Relaxed structures: amorphous SiO2/HfO2 with an oxide layer of 75% Dy and 25% P

Each slab has the added oxide between SiO2 below and HfO2 above. Learned potentials melted, quenched and relaxed it. DFT then relaxed only its middle, for up to 12 steps.

A slab (Dy6Hf24O110P2Si24), relaxed in r2SCAN:
166
Lattice="10.5 0 0 0 10.5 0 0 0 29" pbc="T T F"
O 7.79 6.24 5.046
O 10.41 6.859 5.036
O 4.939 6.402 5.097
O 6.233 4.165 5.271
O 9.533 4.225 5.376
O 2.525 7.428 5.42
O 0.733 9.463 5.407
O 2.498 0.951 5.586
Si 6.339 5.727 5.601
Si 9.263 5.832 5.628
O 10.414 1.648 5.692
O 7.831 2.153 5.668
O 5.089 1.95 5.83
Si 0.988 7.881 5.756
Si 1.001 0.464 6.034
Si 6.422 2.822 6.138
Si 9.294 2.764 6.102
Si 3.802 6.824 6.213
Si 3.625 1.691 6.497
O 2.949 3.075 6.984
O 3.467 5.588 7.246
O 6.349 5.993 7.207
O 4.55 7.909 7.178
O 9.305 6.053 7.253
O 0.857 7.606 7.359
O 0.977 0.293 7.639
O 1.061 4.887 7.595
O 3.947 0.714 7.731
O 9.174 3.035 7.725
O 6.599 3.22 7.725
O 7.126 8.416 7.682
Si 2.572 4.368 7.858
Si 5.906 7.375 7.913
Si 0.24 6.236 7.988
O 9.079 9.995 8.371
O 6.504 0.295 8.476
Si 7.905 3.385 8.702
Si 7.565 9.588 8.701
Si 0.075 10.228 8.934
Si 4.926 0.369 8.963
O 2.722 4.128 9.419
O 5.753 7.288 9.531
O 8.624 4.66 9.59
O 0.337 6.157 9.567
O 4.389 9.425 9.572
O 0.255 8.808 9.768
O 4.834 1.598 10.003
O 7.26 2.649 9.993
O 3.49 6.556 10.031
O 0.244 0.833 10.121
Si 4.411 7.917 10.223
O 7.493 9.355 10.3
O 5.06 4.289 10.395
Si 3.601 4.983 10.466
Si 9.769 5.346 10.516
Si 5.756 2.793 10.653
Si 10.361 8.059 11.176
O 9.392 6.725 11.318
O 2.361 10.339 11.384
Si 1.159 0.952 11.468
O 1.837 2.418 11.479
O 0.103 4.376 11.505
O 3.939 8.221 11.786
O 2.768 4.884 11.906
Si 7.701 9.266 11.898
O 1.296 7.957 11.951
O 9.369 9.046 12.06
O 5.865 2.623 12.199
Si 1.48 3.832 12.222
Si 2.542 9.01 12.268
O 6.83 8.001 12.377
O 7.512 0.009 12.915
O 0.479 0.67 12.917
O 5.402 5.599 13.433
O 1.424 3.56 13.781
Dy 3.274 6.646 13.834
Dy 5.977 1.458 13.901
O 2.675 8.978 13.862
O 3.898 0.853 14.042
Hf 6.604 7.425 14.264
Dy 9.508 9.783 14.278
O 1.245 6.377 14.485
Dy 1.698 1.571 14.558
P 5.382 4.865 14.808
O 4.849 8.07 14.849
O 5.769 3.424 14.922
O 8.031 8.396 14.967
O 3.997 5.211 15.386
O 0.367 8.523 15.453
Hf 4.073 9.926 15.466
O 6.5 5.707 15.569
O 10.167 0.842 15.677
P 0.8 7.099 15.748
O 5.874 0.203 15.796
O 2.586 0.576 16.273
O 10.113 6.351 16.417
O 2.027 7.065 16.734
Hf 9.983 0.46 17.595
Dy 6.342 5.482 17.814
O 4.257 9.604 17.759
O 8.403 9.602 17.777
O 8.213 4.277 17.87
O 4.421 4.36 17.941
Dy 6.413 0.446 17.955
O 4.512 1.661 18.001
O 1.106 9.745 18.006
O 1.147 4.825 18.106
Hf 3.01 5.808 18.14
Hf 9.663 5.635 18.213
Hf 2.768 0.662 18.287
O 8.499 1.631 18.304
O 0.871 1.849 18.272
O 4.818 6.947 18.263
O 7.886 6.809 18.533
O 10.151 7.231 19.381
Hf 4.449 8.495 19.402
Hf 8.319 8.521 19.414
Hf 4.625 3.05 19.476
Hf 7.962 3.117 19.524
Hf 1.268 3.372 19.524
O 2.68 7.293 19.496
Hf 1.105 8.566 19.566
O 6.346 1.926 19.693
O 6.374 9.356 19.736
O 2.839 2.078 19.819
O 9.844 4.238 19.941
O 6.369 4.476 19.911
O 2.91 4.611 19.973
O 2.879 9.827 19.986
O 9.891 9.787 20.028
O 1.127 3.325 21.63
O 4.625 3.324 21.629
O 8.126 3.324 21.631
O 1.124 8.575 21.631
O 4.627 8.575 21.633
O 8.126 8.575 21.633
O 1.127 0.6 21.826
O 4.629 0.599 21.825
O 8.126 0.599 21.83
O 4.626 5.849 21.826
O 8.127 5.848 21.829
O 1.13 5.85 21.823
Hf 2.877 4.735 22.114
Hf 6.375 4.736 22.114
Hf 9.878 4.736 22.114
Hf 2.877 9.987 22.114
Hf 6.376 9.986 22.119
Hf 9.877 9.985 22.117
Hf 1.128 2.072 23.213
Hf 4.628 2.07 23.213
Hf 8.127 2.071 23.214
Hf 1.129 7.32 23.213
Hf 4.626 7.32 23.215
Hf 8.128 7.32 23.215
O 2.878 0.924 23.639
O 6.376 0.923 23.644
O 9.878 0.923 23.64
O 2.877 3.364 23.586
O 6.373 3.363 23.585
O 9.878 3.362 23.584
O 2.878 6.173 23.642
O 6.375 6.174 23.639
O 9.88 6.171 23.639
O 2.873 8.614 23.585
O 6.376 8.613 23.59
O 9.877 8.61 23.587

A slab (Dy6Hf24O110P2Si24), relaxed in r2SCAN:
166
Lattice="10.5 0 0 0 10.5 0 0 0 29" pbc="T T F"
O 8.519 3.264 5.142
O 7.074 5.351 5.071
O 4.987 6.878 5.231
O 9.658 9.838 5.262
O 0.181 1.954 5.41
O 0.359 4.674 5.422
O 10.15 7.222 5.433
O 5.812 2.971 5.509
O 3.707 4.437 5.545
O 2.232 6.563 5.5
O 7.643 7.976 5.511
Si 7.146 3.866 5.739
Si 6.57 6.749 5.721
Si 9.993 3.36 5.833
Si 3.713 6.039 5.893
Si 9.18 8.419 5.938
Si 0.732 6.16 6.002
Si 0.029 0.477 6.062
O 3.584 1.677 6.154
Si 4.358 3.107 6.242
O 1.559 10.446 6.27
Si 2.772 0.63 7.112
O 6.54 6.491 7.309
O 9.819 3.483 7.444
O 7.267 3.893 7.364
O 9.779 0.637 7.506
O 3.912 6.239 7.497
O 0.684 6.24 7.632
O 9.44 8.628 7.557
O 3.672 9.899 7.714
O 4.418 3.445 7.813
O 2.139 1.494 8.34
Si 8.556 4.02 8.319
Si 5.299 6.483 8.321
O 8.817 5.601 8.642
Si 9.726 9.904 8.582
Si 10.366 5.997 9
O 5.172 7.96 8.971
Si 4.099 9.164 9.108
Si 4.524 3.815 9.36
O 5.39 5.223 9.39
O 0.627 10.149 9.425
Si 1.439 1.049 9.736
O 2.715 8.579 9.678
O 8.559 9.935 9.687
O 8.575 3.268 9.75
O 0.3 4.713 9.924
O 0.241 7.325 9.86
O 5.001 2.445 10.117
O 3.088 4.076 10.087
O 4.785 10.274 10.079
O 0.378 2.114 10.275
Si 9.998 3.424 10.541
Si 1.665 7.745 10.556
O 2.671 1.033 10.809
Si 4.304 1.138 10.814
O 2.47 6.421 10.948
Si 8.266 9.864 11.294
Si 2.807 4.949 11.414
O 7.301 0.639 11.651
O 1.311 8.541 11.884
O 7.668 8.52 11.86
O 9.767 3.637 12.133
O 9.669 10.131 12.132
O 4.233 4.957 12.254
O 4.811 1.19 12.381
O 1.73 4.38 12.442
Si 6.374 1.051 12.902
Si 0.196 9.116 12.876
O 5.847 6.72 12.973
Si 0.507 3.637 13.201
O 1.021 2.071 13.263
P 4.638 5.954 13.402
O 7.012 2.301 13.706
O 3.426 6.873 13.655
O 9.963 7.954 13.71
O 1.182 10.153 13.727
Dy 7.474 7.893 13.893
O 6.293 10.42 14.109
P 0.965 1.022 14.408
O 0.191 4.222 14.643
O 4.889 5.148 14.689
O 8.064 5.918 14.809
Dy 6.88 4.102 15.007
O 10.12 1.076 15.074
O 2.172 1.3 15.306
Dy 10.145 6.37 15.308
Dy 4.274 0.482 15.398
Dy 7.987 0.708 15.412
Hf 3.101 7.276 15.625
O 8.34 9.002 15.683
O 1.781 8.678 15.799
O 4.729 8.66 15.761
O 1.71 5.935 15.968
O 5.156 2.4 16.121
O 8.058 2.699 16.27
Dy 1.526 3.975 17.029
O 10.215 7.598 17.349
O 10.016 5.042 17.364
O 3.572 5.082 17.429
O 6.775 10.285 17.401
O 3.657 10.386 17.427
O 6.722 4.591 17.55
O 6.742 7.552 17.501
O 10.139 10.128 17.576
O 3.241 7.751 17.7
Hf 8.459 8.715 17.655
Hf 1.33 8.863 17.724
Hf 4.846 3.557 17.758
Hf 5.088 8.726 17.779
Hf 8.728 3.57 17.885
O 0.046 2.52 18.032
O 2.964 2.588 18.091
Hf 6.742 6.119 19.032
Hf 10.131 0.897 19.069
Hf 3.433 0.96 19.058
O 8.327 2.023 19.143
O 5.254 2.059 19.082
Hf 3.239 6.197 19.101
Hf 10.269 6.235 19.054
Hf 6.772 0.775 19.151
O 8.505 7.27 19.223
O 5.044 7.281 19.302
O 1.398 7.491 19.276
O 1.561 10.42 19.346
O 1.507 4.904 19.376
O 5.061 10.011 19.545
O 8.47 9.992 19.518
O 4.979 4.774 19.574
O 8.524 4.782 19.567
O 3.261 0.706 21.195
O 6.766 0.703 21.195
O 10.264 0.706 21.198
O 3.261 5.957 21.197
O 6.766 5.954 21.192
O 10.267 5.955 21.192
O 3.264 3.428 21.392
O 6.764 3.426 21.385
O 10.265 3.426 21.394
O 3.263 8.679 21.394
O 6.765 8.675 21.388
O 10.263 8.678 21.389
Hf 1.515 4.543 21.68
Hf 5.014 4.542 21.676
Hf 8.515 4.541 21.675
Hf 1.512 9.793 21.681
Hf 5.015 9.791 21.677
Hf 8.514 9.793 21.679
Hf 3.264 1.955 22.781
Hf 6.764 1.956 22.778
Hf 10.264 1.955 22.785
Hf 3.263 7.205 22.782
Hf 6.765 7.204 22.778
Hf 10.263 7.204 22.778
O 5.013 0.659 23.15
O 8.515 5.91 23.148
O 1.514 0.66 23.156
O 8.514 0.66 23.154
O 1.514 3.103 23.208
O 5.015 3.101 23.203
O 8.51 3.103 23.205
O 1.512 5.91 23.155
O 5.016 5.908 23.151
O 5.015 8.35 23.205
O 1.511 8.353 23.206
O 8.513 8.352 23.205

A slab (Dy6Hf24O110P2Si24), relaxed in r2SCAN:
166
Lattice="10.5 0 0 0 10.5 0 0 0 29" pbc="T T F"
O 1.726 0.815 5.003
O 8.563 4.352 5.057
O 8.873 7.211 5.137
O 9.904 9.843 5.125
O 4.494 1.259 5.202
O 7.326 1.817 5.327
O 9.898 2.016 5.362
O 2.766 3.223 5.385
O 5.592 3.574 5.609
Si 0.227 0.651 5.666
Si 2.967 1.622 5.696
Si 8.563 2.838 5.743
Si 8.208 5.837 5.713
O 6.58 5.995 5.666
Si 5.797 2.002 5.87
O 1.761 5.754 5.889
Si 9.53 8.482 5.952
Si 2.728 4.519 6.338
Si 5.654 4.928 6.474
O 0.451 7.987 6.506
O 4.114 5.325 6.6
Si 1.43 6.865 7.04
O 8.553 8.902 7.165
O 0.432 0.506 7.281
O 2.876 1.287 7.29
O 8.64 5.703 7.284
O 5.712 1.647 7.441
O 8.455 3.114 7.356
O 2.737 7.598 7.671
O 2.188 3.916 7.753
O 6.353 4.644 7.92
Si 7.969 4.474 8.131
Si 1.719 0.686 8.265
O 0.811 6.047 8.292
O 6.681 10.021 8.583
Si 8.082 9.222 8.663
Si 6.318 1.091 8.832
O 1.576 9.641 8.818
Si 1.786 4.902 8.947
Si 2.805 8.622 8.938
O 4.037 9.678 9.075
O 3.22 5.498 9.394
O 7.58 1.895 9.453
O 7.374 7.855 9.52
O 2.42 1.367 9.611
O 8.578 4.637 9.586
O 9.242 9.705 9.658
O 5.15 1.313 9.94
Si 3.808 0.458 10.086
O 10.235 2.002 10.226
O 1.181 4.201 10.23
O 2.796 7.877 10.411
Si 8.71 2.049 10.617
Si 3.48 6.385 10.697
O 5.083 6.498 10.752
Si 6.577 7.296 10.858
Si 8.604 4.904 11.198
Si 9.455 9.815 11.301
O 7.494 6.052 11.493
O 3.318 0.163 11.559
O 8.533 0.715 11.608
O 8.283 3.31 11.637
Dy 1.396 1.646 11.656
O 0.508 10.089 11.662
Si 1.11 4.782 11.781
O 10.061 5.373 11.784
O 6.023 8.534 11.767
O 2.421 5.857 11.863
O 8.857 8.6 12.136
O 1.341 3.516 12.686
Dy 2.271 9.117 12.787
Si 5.792 8.964 13.355
O 6.147 0.016 13.55
Dy 7.8 1.332 13.694
O 2.072 0.648 13.822
O 0.727 7.924 13.798
O 4.234 8.695 13.923
O 6.867 8.022 14.124
Hf 8.787 8.576 14.198
O 9.212 10.413 14.209
O 8.616 3.35 14.456
O 3.801 2.18 14.972
P 2.457 1.467 15.076
O 0.827 5.448 15.07
Si 0.756 7.043 15.161
O 1.329 2.444 15.403
O 9.687 7.323 15.648
P 8.141 3.174 15.871
O 7.67 1.69 15.987
O 6.92 4.098 16.191
O 1.864 7.688 16.185
O 2.582 0.43 16.272
Dy 3.846 8.851 16.302
O 7.839 9.132 16.334
Dy 4.645 3.543 16.558
Hf 1.027 4.128 16.56
O 2.837 4.544 16.776
O 9.131 3.565 16.996
Hf 8.76 7.845 17.412
Dy 7.18 0.23 17.819
O 3.887 7.268 17.832
O 5.165 9.78 17.795
O 5.464 5.225 17.932
O 0.009 8.762 17.933
O 0.639 5.779 18.011
O 0.892 2.441 18.07
O 3.711 2.375 18.165
O 6.361 2.415 18.161
O 2.575 9.431 18.339
Hf 2.278 0.972 18.378
Hf 7.192 4.313 18.366
O 8.335 6.09 18.419
Hf 1.814 7.52 18.358
O 8.133 8.889 19.028
O 8.94 0.839 19.06
Hf 4.641 6.171 19.53
Hf 10.085 2.385 19.598
Hf 4.361 9.257 19.599
Hf 5.031 2.11 19.677
O 8.713 3.893 19.708
Hf 9.977 5.596 19.665
Hf 9.849 9.556 19.663
O 3.526 0.632 19.945
O 0.804 0.611 20.022
O 5.787 7.631 20.036
O 6.069 0.445 20.073
O 5.837 4.102 20.111
O 3.077 7.443 20.054
O 0.384 7.525 20.064
O 0.736 4.099 20.166
O 10.02 2.312 21.746
O 10.018 5.814 21.748
O 10.017 9.312 21.747
O 4.77 2.312 21.753
O 4.768 5.815 21.753
O 4.766 9.313 21.753
O 2.049 2.313 21.946
O 7.297 2.314 21.95
O 2.046 5.813 21.947
O 2.045 9.313 21.947
O 7.295 5.816 21.951
O 7.295 9.314 21.95
Hf 0.934 0.563 22.23
Hf 6.184 0.564 22.238
Hf 0.936 4.061 22.231
Hf 6.185 4.064 22.237
Hf 0.933 7.563 22.231
Hf 6.182 7.564 22.24
Hf 3.52 2.312 23.337
Hf 8.773 2.313 23.334
Hf 3.518 5.812 23.337
Hf 8.771 5.814 23.334
Hf 3.517 9.313 23.337
Hf 8.771 9.313 23.334
O 4.815 0.563 23.71
O 10.066 0.564 23.702
O 4.815 4.062 23.707
O 10.067 4.061 23.702
O 4.814 7.563 23.712
O 10.066 7.564 23.705
O 2.373 0.564 23.76
O 7.625 0.564 23.763
O 2.374 4.063 23.761
O 7.627 4.066 23.762
O 2.373 7.563 23.759
O 7.626 7.565 23.763

A slab (Dy6Hf24O110P2Si24), relaxed in r2SCAN:
166
Lattice="10.5 0 0 0 10.5 0 0 0 29" pbc="T T F"
O 9.453 1.031 5.087
O 2.692 1.472 5.099
O 0.976 9.902 5.079
O 3.265 4.152 5.322
O 4.354 6.725 5.345
O 9.105 8.671 5.285
O 3.424 9.337 5.272
O 8.498 3.562 5.468
Si 9.963 10.041 5.598
O 0.69 3.065 5.717
Si 2.359 10.477 5.694
Si 2.338 2.895 5.849
O 5.934 4.643 5.757
O 8.193 6.123 5.812
Si 9.647 2.476 5.882
Si 4.397 5.188 5.96
Si 4.208 8.184 6.092
Si 7.524 4.675 6.197
Si 8.807 7.499 6.419
O 5.645 8.907 6.37
O 9.979 10.101 7.22
O 2.252 0.192 7.326
O 10.143 7.243 7.282
O 9.347 2.107 7.445
O 2.799 2.696 7.406
O 3.351 7.867 7.445
O 3.961 5.355 7.528
O 7.769 8.031 7.526
O 7.481 0.161 7.572
Si 6.704 9.219 7.555
O 7.533 4.379 7.783
Si 9.003 0.622 8.002
Si 2.952 1.328 8.27
Si 3.072 6.487 8.28
O 1.5 6.109 8.414
O 4.458 0.77 8.534
Si 0.32 7.132 8.728
O 5.888 9.149 8.978
O 1.014 8.498 9.185
Si 7.14 4.053 9.341
O 9.367 0.551 9.567
O 6.67 2.509 9.62
Si 4.763 10.109 9.63
O 2.253 1.837 9.652
O 3.778 6.577 9.723
O 5.905 4.981 9.881
O 9.977 6.416 9.935
O 3.433 9.327 10.042
O 0.648 3.963 10.2
O 8.47 4.303 10.259
O 3.377 4.079 10.358
Si 2.041 3.187 10.51
Si 4.429 5.311 10.481
Si 1.916 8.974 10.481
Si 9.913 4.935 10.667
Si 10.075 0.013 10.945
O 5.247 0.485 10.898
O 1.187 10.367 10.868
Si 6.224 1.785 11.03
O 9.447 9.128 11.437
O 1.806 7.86 11.611
O 7.482 1.042 11.702
O 4.506 5.772 12.024
O 9.944 1.191 12.111
O 1.873 2.801 12.111
O 5.673 2.84 12.084
O 10.013 5.255 12.257
Dy 10.425 7.61 12.521
Si 8.532 1.22 12.884
O 3.366 1.064 13.232
Si 4.746 6.703 13.318
P 2.538 2.294 13.425
O 4.685 8.266 13.353
O 6.368 6.213 13.514
O 8.333 2.651 13.699
Dy 6.426 3.913 13.742
O 3.48 3.472 13.88
O 8.319 7.705 13.946
O 8.276 0.154 14.047
Dy 4.85 10.238 14.142
Dy 10.21 4.001 14.245
O 0.426 8.968 14.21
O 1.399 2.113 14.429
O 3.996 5.95 14.544
P 7.478 6.615 14.597
O 8.239 5.296 14.68
O 1.517 4.974 14.842
Si 3.074 4.676 15.01
Hf 9.33 9.179 15.182
O 6.299 0.156 15.691
O 6.239 3.238 15.699
O 6.676 7.08 15.796
Dy 7.962 1.648 15.908
O 3.75 10.333 15.982
Dy 1.496 0.345 16.234
O 9.817 0.301 16.183
O 9.657 3.274 16.21
O 3.711 4.094 16.355
O 9.649 7.695 16.449
Hf 5.275 10.354 17.416
Hf 5.323 3.782 17.526
O 1.385 2.054 17.631
O 1.529 8.942 17.601
O 6.816 5.191 17.672
O 1.482 5.347 17.722
O 6.896 8.963 17.696
O 6.261 1.806 17.809
Hf 5.91 7.119 17.82
Hf 0.096 3.736 17.887
Hf 0.29 7.206 17.936
O 4.431 8.515 18.187
O 9.591 5.535 18.309
O 4.438 5.801 18.313
O 3.717 0.436 18.657
O 8.835 0.398 18.777
O 8.995 3.246 19.039
O 3.843 3.364 18.972
Hf 2.765 5.223 19.229
Hf 2.683 9.081 19.192
Hf 2.484 1.876 19.307
Hf 7.951 5.13 19.322
O 9.649 7.993 19.295
Hf 8.084 9.154 19.309
Hf 7.577 1.786 19.386
O 6.88 7.046 19.619
O 1.877 7.147 19.648
O 1.345 3.659 19.781
O 6.575 3.651 19.81
O 1.494 0.124 19.866
O 6.521 0.065 19.877
O 2.614 1.884 21.444
O 7.864 1.883 21.445
O 2.613 5.378 21.442
O 7.863 5.38 21.446
O 2.612 8.883 21.439
O 7.861 8.881 21.444
O 0.085 1.886 21.64
O 5.335 1.879 21.633
O 0.084 5.382 21.637
O 5.335 5.376 21.638
O 0.084 8.883 21.64
O 5.334 8.877 21.636
Hf 1.2 0.134 21.926
Hf 6.451 0.129 21.926
Hf 1.203 3.634 21.928
Hf 6.453 3.628 21.926
Hf 1.198 7.132 21.923
Hf 6.449 7.128 21.927
Hf 3.867 1.877 23.027
Hf 9.116 1.883 23.031
Hf 3.864 5.375 23.027
Hf 9.116 5.38 23.03
Hf 3.862 8.877 23.024
Hf 9.112 8.881 23.029
O 2.57 0.129 23.399
O 5.011 0.128 23.448
O 7.819 0.131 23.401
O 2.572 3.632 23.403
O 7.821 3.631 23.403
O 2.568 7.133 23.395
O 7.818 7.134 23.402
O 10.261 0.133 23.451
O 5.014 3.624 23.452
O 10.264 3.634 23.456
O 5.009 7.126 23.451
O 10.26 7.13 23.452

A slab (Dy6Hf24O110P2Si24), relaxed in r2SCAN:
166
Lattice="10.5 0 0 0 10.5 0 0 0 29" pbc="T T F"
O 9.097 1.572 5.111
O 8.231 4.339 5.199
O 7.171 6.848 5.201
O 8.261 9.441 5.256
O 0.413 10.182 5.5
Si 9.341 0.075 5.762
Si 8.939 3.014 5.902
O 5.529 4.785 5.871
Si 7.1 5.345 5.881
Si 7.196 8.347 5.888
O 5.653 8.899 5.906
O 3.192 10.084 5.851
O 5.599 0.946 6.085
O 2.897 3.779 6.324
O 10.487 3.394 6.413
Si 4.717 10.113 6.471
Si 1.708 10.411 6.483
O 1.726 1.472 6.922
O 7.702 2.66 6.926
Si 4.393 4.19 6.929
Si 1.526 3.075 6.987
Si 6.295 1.896 7.223
O 9.164 0.213 7.379
O 7.541 5.536 7.441
O 7.702 8.119 7.418
O 5.116 2.912 7.625
O 1.435 9.415 7.74
O 4.487 10.1 8.081
O 4.138 5.215 8.162
O 6.744 0.899 8.415
Si 7.386 6.855 8.384
O 1.603 3.578 8.52
Si 8.28 0.438 8.7
Si 2.851 9.88 8.78
O 5.848 6.997 8.883
O 2.407 0.814 9.451
Si 4.741 5.806 9.487
O 8.68 6.673 9.465
O 8.851 1.771 9.572
Si 2.065 4.589 9.747
O 8.324 9.755 9.819
O 2.872 8.768 9.934
O 0.564 5.174 10.004
O 3.149 5.849 10.103
O 5.572 4.626 10.157
Si 10.033 6.393 10.37
O 0.563 7.62 10.488
O 2.742 3.389 10.632
Si 2.902 1.756 10.681
O 4.468 1.345 10.849
Si 8.6 2.26 11.103
Si 1.86 8.332 11.171
O 7.209 3.016 11.403
Si 8.034 9.909 11.431
O 6.492 10.357 11.586
O 9.832 3.158 11.734
Si 6.125 4.285 11.665
O 8.849 0.81 11.944
O 9.554 5.91 11.878
Si 5.092 0.459 12.045
O 6.837 5.654 12.046
O 1.22 9.508 12.019
O 2.201 1.556 12.116
O 2.868 7.514 12.222
O 8.406 8.666 12.317
O 4.116 9.751 12.479
O 4.917 3.976 12.656
Si 9.808 4.499 12.688
Dy 0.487 0.605 13.076
Si 3.913 8.304 13.181
O 5.159 1.481 13.306
O 0.854 4.584 13.353
Dy 7.657 6.925 13.389
Dy 3.209 3.066 13.541
O 5.39 7.794 13.656
O 8.711 4.462 13.813
O 1.502 1.921 14.59
O 3.278 8.495 14.716
Si 5.74 1.7 14.835
O 1.029 6.66 14.795
O 7.222 2.209 14.941
P 1.147 5.122 14.859
O 2.641 4.748 15.008
O 0.59 9.976 15.052
O 7.296 8.406 15.4
O 5.246 0.26 15.493
O 4.54 2.669 15.507
O 8.197 6.178 15.61
Hf 5.257 8.681 15.698
O 0.185 4.489 15.803
Hf 1.48 8.37 15.781
Dy 8.432 3.781 15.906
Hf 1.122 1.069 16.303
P 8.176 7.511 16.349
O 9.586 8.122 16.477
O 4.934 6.933 16.632
O 9.875 1.931 16.844
Dy 4.264 4.768 16.787
O 2.763 10.12 16.862
O 6.524 4.232 17.065
Hf 4.264 1.195 17.264
O 2.383 2.153 17.463
O 1.548 7.714 17.626
O 5.578 9.296 17.602
O 6.236 1.465 17.671
O 7.566 7.478 17.748
O 2.34 4.886 17.879
O 0.531 10.379 18.146
O 4.381 3.179 18.546
Hf 5.495 7.394 18.644
Hf 9.731 1.428 18.744
Dy 9.789 8.426 18.702
Hf 6.398 3.287 18.804
O 8.474 10.367 18.824
O 8.702 3.286 18.858
O 4.294 5.843 19.038
O 9.596 6.282 18.988
Hf 2.438 9.795 19.023
O 4.073 0.469 19.116
O 3.665 8.244 19.143
Hf 2.392 3.366 19.215
Hf 2.363 6.562 19.199
Hf 6.471 10.439 19.156
O 0.961 1.924 19.794
O 6.898 5.045 19.864
Hf 8.89 4.927 20.036
O 1.289 4.955 20.047
O 1.165 8.434 19.988
O 6.426 8.575 19.979
O 6.573 1.686 20.078
O 2.615 3.319 21.61
O 7.865 3.313 21.615
O 2.614 6.817 21.614
O 7.864 6.817 21.614
O 2.612 10.315 21.608
O 7.864 10.323 21.615
O 0.087 3.318 21.806
O 5.337 3.316 21.808
O 0.085 6.818 21.808
O 5.338 6.816 21.809
O 0.085 10.317 21.804
O 5.337 10.318 21.804
Hf 1.201 1.568 22.09
Hf 6.454 1.567 22.101
Hf 1.202 5.068 22.096
Hf 6.451 5.066 22.098
Hf 1.202 8.568 22.094
Hf 6.451 8.569 22.096
Hf 3.865 3.315 23.196
Hf 9.117 3.316 23.199
Hf 3.866 6.816 23.198
Hf 9.116 6.817 23.198
Hf 3.865 10.316 23.194
Hf 9.117 10.317 23.199
O 2.571 1.568 23.564
O 5.012 1.565 23.622
O 7.822 1.57 23.578
O 10.265 1.566 23.619
O 2.571 5.067 23.571
O 5.012 5.066 23.622
O 7.822 5.068 23.571
O 10.263 5.067 23.622
O 2.571 8.571 23.569
O 5.012 8.566 23.62
O 7.821 8.571 23.569
O 10.263 8.567 23.622
